Relaxed point defects in HfTaN2 (Pbcm)

Each is one defect in a periodic cell, named by the atoms that it adds and removes. Nearby atoms may have rearranged, and its site needn't be the most stable one. Unless it was free, the lattice is the bulk crystal's, which may come from another functional.

One interstitial P atom (Hf16N32PTa16), relaxed in r2SCAN with the lattice free:
65
Lattice="-6.181 -5.3324 -5.546 6.0964 -5.2863 -5.4963 -6.1363 -5.4029 5.5641" pbc="T T T"
N -2.402 -11.972 -8.309
N -0.86 -9.332 -8.29
Ta -3.847 -11.103 -6.935
Hf -0.798 -11.098 -6.863
Ta -2.342 -8.486 -6.918
Hf 0.768 -8.438 -6.895
N -5.359 -11.783 -5.61
N -2.335 -11.947 -5.505
N -3.822 -9.331 -5.536
N -0.825 -9.335 -5.512
N -5.382 -6.755 -5.548
N -2.357 -6.719 -5.525
N 0.784 -6.667 -5.529
N 3.762 -6.676 -5.528
N -5.091 -13.963 -4.778
Hf -6.921 -12.995 -4.199
Hf -6.989 -7.652 -4.168
Hf -0.797 -7.574 -4.158
Ta -3.759 -12.622 -4.098
Hf -5.387 -10.222 -4.129
Ta -2.322 -10.149 -4.126
Ta -3.837 -7.603 -4.14
Ta 2.304 -7.57 -4.142
Hf -5.497 -5.123 -4.079
Hf 0.78 -4.907 -4.146
Ta 3.77 -4.911 -4.146
Ta -2.257 -4.975 -4
N -8.466 -12.09 -2.76
N -6.968 -9.412 -2.758
N 0.81 -6.678 -2.766
N -0.782 -4 -2.754
N 2.351 -4.009 -2.765
N -5.373 -12.048 -2.745
N -2.326 -12.013 -2.703
N -3.821 -9.361 -2.741
N -0.828 -9.364 -2.745
N -5.336 -6.778 -2.712
N -2.362 -6.751 -2.736
N -3.793 -4.122 -2.676
Ta -8.397 -8.407 -1.469
Ta -10.002 -11.352 -1.416
Hf -5.362 -8.5 -1.35
Ta -2.361 -8.504 -1.369
Hf 0.705 -8.421 -1.427
Hf -0.795 -5.789 -1.369
Ta -2.329 -3.181 -1.384
Hf 0.787 -3.144 -1.386
Hf -6.955 -11.16 -1.349
Ta -3.855 -11.193 -1.349
Hf -0.821 -11.164 -1.332
Ta -3.809 -5.837 -1.342
P -9.867 -9.463 0.013
N -1.026 -9.466 -0.021
N -6.935 -9.399 0.048
N -3.821 -9.409 0.028
N -5.314 -6.745 0.034
N -2.321 -6.732 0.032
N -3.782 -4.057 0.012
N -0.812 -4.043 -0.002
Hf -6.891 -7.63 1.398
Ta -3.79 -7.609 1.413
Hf -5.328 -4.969 1.386
Ta -2.314 -4.94 1.396
N -3.782 -4.034 2.709
N -5.33 -6.766 2.776
